Relaxed crystal structures

Cs3Ca2Cl7 (I4/mmm), relaxed in r2SCAN+rVV10:
{"group": "I4/mmm", "cell": {"a": 5.349, "c": 27.753}, "sites": [["Cs", "2a", 0, 0, 0], ["Cs", "4e", 0, 0, 0.1828], ["Ca", "4e", 0, 0, 0.4022], ["Cl", "4e", 0, 0, 0.3053], ["Cl", "2b", 0, 0, 0.5], ["Cl", "8g", 0, 0.5, 0.0947]]}

Rb3Mg2ICl6 (I4/mmm), relaxed in r2SCAN+rVV10:
{"group": "I4/mmm", "cell": {"a": 4.991, "c": 27.578}, "sites": [["Rb", "2a", 0, 0, 0], ["Rb", "4e", 0, 0, 0.1851], ["Mg", "4e", 0, 0, 0.3909], ["Cl", "4e", 0, 0, 0.3027], ["I", "2b", 0, 0, 0.5], ["Cl", "8g", 0, 0.5, 0.1032]]}

Cs3Ca2F7 (I4/mmm), relaxed in r2SCAN+rVV10:
{"group": "I4/mmm", "cell": {"a": 4.474, "c": 23.7}, "sites": [["Cs", "2a", 0, 0, 0], ["Cs", "4e", 0, 0, 0.1873], ["Ca", "4e", 0, 0, 0.4047], ["F", "4e", 0, 0, 0.3105], ["F", "2b", 0, 0, 0.5], ["F", "8g", 0, 0.5, 0.0949]]}

Rb3Mg2BrCl6 (I4/mmm), relaxed in r2SCAN+rVV10:
{"group": "I4/mmm", "cell": {"a": 4.962, "c": 26.63}, "sites": [["Rb", "2a", 0, 0, 0], ["Rb", "4e", 0, 0, 0.1836], ["Mg", "4e", 0, 0, 0.3976], ["Cl", "4e", 0, 0, 0.3054], ["Br", "2b", 0, 0, 0.5], ["Cl", "8g", 0, 0.5, 0.098]]}

Cs2RbCa2F7 (I4/mmm), relaxed in r2SCAN+rVV10:
{"group": "I4/mmm", "cell": {"a": 4.444, "c": 23.556}, "sites": [["Rb", "2a", 0, 0, 0], ["Cs", "4e", 0, 0, 0.1863], ["Ca", "4e", 0, 0, 0.406], ["F", "4e", 0, 0, 0.3107], ["F", "2b", 0, 0, 0.5], ["F", "8g", 0, 0.5, 0.0918]]}

CsRb2Mg2Cl7 (I4/mmm), relaxed in r2SCAN+rVV10:
{"group": "I4/mmm", "cell": {"a": 4.998, "c": 26.114}, "sites": [["Cs", "2a", 0, 0, 0], ["Rb", "4e", 0, 0, 0.1833], ["Mg", "4e", 0, 0, 0.4017], ["Cl", "4e", 0, 0, 0.3071], ["Cl", "2b", 0, 0, 0.5], ["Cl", "8g", 0, 0.5, 0.0967]]}

Rb3Ca2F7 (I4/mmm), relaxed in r2SCAN+rVV10:
{"group": "I4/mmm", "cell": {"a": 4.41, "c": 22.721}, "sites": [["Rb", "2a", 0, 0, 0], ["Rb", "4e", 0, 0, 0.1859], ["Ca", "4e", 0, 0, 0.402], ["F", "4e", 0, 0, 0.3043], ["F", "2b", 0, 0, 0.5], ["F", "8g", 0, 0.5, 0.0962]]}

Cs3Sr2F7 (I4/mmm), relaxed in r2SCAN+rVV10:
{"group": "I4/mmm", "cell": {"a": 4.72, "c": 24.18}, "sites": [["Cs", "2a", 0, 0, 0], ["Cs", "4e", 0, 0, 0.1865], ["Sr", "4e", 0, 0, 0.4016], ["F", "4e", 0, 0, 0.3032], ["F", "2b", 0, 0, 0.5], ["F", "8g", 0, 0.5, 0.0962]]}

Rb3Mg2Cl7 (I4/mmm), relaxed in r2SCAN:
{"group": "I4/mmm", "cell": {"a": 5.004, "c": 26.157}, "sites": [["Rb", "2a", 0, 0, 0], ["Rb", "4e", 0, 0, 0.1824], ["Mg", "4e", 0, 0, 0.4028], ["Cl", "4e", 0, 0, 0.3081], ["Cl", "2b", 0, 0, 0.5], ["Cl", "8g", 0, 0.5, 0.0945]]}

Cs2RbMg2Cl7 (I4/mmm), relaxed in r2SCAN+rVV10:
{"group": "I4/mmm", "cell": {"a": 5.02, "c": 26.667}, "sites": [["Rb", "2a", 0, 0, 0], ["Cs", "4e", 0, 0, 0.183], ["Mg", "4e", 0, 0, 0.4061], ["Cl", "4e", 0, 0, 0.313], ["Cl", "2b", 0, 0, 0.5], ["Cl", "8g", 0, 0.5, 0.091]]}

Cs3Ca2F7 (P4/mmm), relaxed in r2SCAN+rVV10:
{"group": "P4/mmm", "cell": {"a": 4.473, "c": 23.703}, "sites": [["Ca", "1a", 0, 0, 0], ["Ca", "2g", 0, 0, 0.1901], ["Ca", "1d", 0.5, 0.5, 0.5], ["Cs", "2h", 0.5, 0.5, 0.0947], ["Cs", "2h", 0.5, 0.5, 0.2821], ["Cs", "2g", 0, 0, 0.4074], ["F", "2f", 0, 0.5, 0], ["F", "2g", 0, 0, 0.0949], ["F", "4i", 0, 0.5, 0.1897], ["F", "2g", 0, 0, 0.2843], ["F", "2h", 0.5, 0.5, 0.4054], ["F", "2e", 0, 0.5, 0.5]]}

Cs3Ca2F7 (I4/mmm), relaxed in r2SCAN+rVV10:
{"group": "I4/mmm", "cell": {"a": 4.528, "c": 24.331}, "sites": [["Cs", "2a", 0, 0, 0], ["Cs", "4e", 0, 0, 0.1887], ["Ca", "4e", 0, 0, 0.4097], ["F", "4d", 0, 0.5, 0.25], ["F", "2b", 0, 0, 0.5], ["F", "8g", 0, 0.5, 0.089]]}
